Relaxed surfaces of TaReTiAg (P4/nmm)

Miller indices refer to the conventional cell with roughly a = 3.2 Å, c = 13.0 Å. A slab's termination, or an adsorbate's site, needn't be the most stable one. Unless it was free, the lattice is the bulk crystal's, which may come from another functional.

A (001) slab (2 Ag, 2 Re, 2 Ta and 2 Ti atoms), relaxed in RPBE:
8
Lattice="3.2313 0 0 0 3.2313 0 0 0 26.1726" pbc="T T F"
Ag 2.423 2.423 7.269
Ti 0.808 0.808 9.133
Re 2.423 2.423 10.612
Ta 0.808 0.808 12.19
Ta 2.423 2.423 13.983
Re 0.808 0.808 15.561
Ti 2.423 2.423 17.04
Ag 0.808 0.808 18.904

A (001) slab with CO added as an adsorbate (8 Ag, 1 C, 1 O, 8 Re, 8 Ta and 8 Ti atoms), relaxed in RPBE with the first 20 atoms held:
34
Lattice="6.4625 0 0 0 6.4625 0 0 0 26.1726" pbc="T T F"
Ag 2.423 2.423 6.019
Ag 5.655 2.423 6.019
Ag 2.423 5.655 6.019
Ag 5.655 5.655 6.019
Ti 0.808 0.808 7.883
Ti 4.039 0.808 7.883
Ti 0.808 4.039 7.883
Ti 4.039 4.039 7.883
Re 2.423 2.423 9.362
Re 5.655 2.423 9.362
Re 2.423 5.655 9.362
Re 5.655 5.655 9.362
Ta 0.808 0.808 10.94
Ta 4.039 0.808 10.94
Ta 0.808 4.039 10.94
Ta 4.039 4.039 10.94
Ta 2.423 2.423 12.733
Ta 5.655 2.423 12.733
Ta 2.423 5.655 12.733
Ta 5.655 5.655 12.733
Re 0.813 0.813 14.303
Re 4.034 0.813 14.303
Re 0.813 4.034 14.303
Re 4.034 4.034 14.303
Ti 5.655 2.422 15.741
Ti 2.423 5.654 15.741
Ti 5.655 5.656 15.706
Ti 2.423 2.422 16.031
Ag 0.674 0.672 17.581
Ag 4.173 0.672 17.581
Ag 0.673 4.171 17.578
Ag 4.173 4.171 17.578
C 2.423 2.425 18.262
O 2.423 2.426 19.459

A (001) slab with CO added as an adsorbate (8 Ag, 1 C, 1 O, 8 Re, 8 Ta and 8 Ti atoms), relaxed in RPBE with the first 20 atoms held:
34
Lattice="6.4625 0 0 0 6.4625 0 0 0 26.1726" pbc="T T F"
Ag 2.423 2.423 6.019
Ag 5.655 2.423 6.019
Ag 2.423 5.655 6.019
Ag 5.655 5.655 6.019
Ti 0.808 0.808 7.883
Ti 4.039 0.808 7.883
Ti 0.808 4.039 7.883
Ti 4.039 4.039 7.883
Re 2.423 2.423 9.362
Re 5.655 2.423 9.362
Re 2.423 5.655 9.362
Re 5.655 5.655 9.362
Ta 0.808 0.808 10.94
Ta 4.039 0.808 10.94
Ta 0.808 4.039 10.94
Ta 4.039 4.039 10.94
Ta 2.423 2.423 12.733
Ta 5.655 2.423 12.733
Ta 2.423 5.655 12.733
Ta 5.655 5.655 12.733
Re 0.807 0.807 14.345
Re 4.039 0.807 14.298
Re 0.807 4.039 14.298
Re 4.039 4.039 14.271
Ti 2.468 2.468 15.784
Ti 5.61 2.467 15.783
Ti 2.467 5.61 15.783
Ti 5.611 5.611 15.783
Ag 0.819 0.819 17.541
Ag 4.028 0.809 17.621
Ag 0.809 4.028 17.621
Ag 4.034 4.034 17.726
C 0.764 0.764 19.698
O 0.754 0.754 20.848
